Relaxed crystal structures

URuSb (P-62m), relaxed in r2SCAN:
{"group": "P-62m", "cell": {"a": 7.413, "c": 3.994}, "sites": [["U", "3f", 0.409, 0, 0], ["Ru", "1a", 0, 0, 0], ["Ru", "2d", "1/3", "2/3", 0.5], ["Sb", "3g", 0.7419, 0, 0.5]]}

NpRu2Si2 (I4/mmm), relaxed in r2SCAN:
{"group": "I4/mmm", "cell": {"a": 4.18, "c": 9.624}, "sites": [["Np", "2a", 0, 0, 0], ["Ru", "4d", 0, 0.5, 0.25], ["Si", "4e", 0, 0, 0.3673]]}

NaBa3Ru2O9 (P63/mmc), relaxed in r2SCAN:
{"group": "P6_3/mmc", "cell": {"a": 5.865, "c": 14.484}, "sites": [["Na", "2a", 0, 0, 0], ["Ba", "2b", 0, 0, 0.25], ["Ba", "4f", "1/3", "2/3", 0.0913], ["Ru", "4f", "1/3", "2/3", 0.6549], ["O", "6h", 0.5174, 0.0348, 0.25], ["O", "12k", 0.1774, 0.3548, 0.5899]]}

PuRuB4 (Cmmm), relaxed in r2SCAN:
{"group": "Cmmm", "cell": {"a": 7.376, "b": 9.43, "c": 3.539}, "sites": [["Pu", "4i", 0, 0.1994, 0], ["Ru", "4g", 0.3161, 0, 0], ["B", "4h", 0.1248, 0, 0.5], ["B", "4j", 0, 0.4084, 0.5], ["B", "8q", 0.2211, 0.3423, 0.5]]}
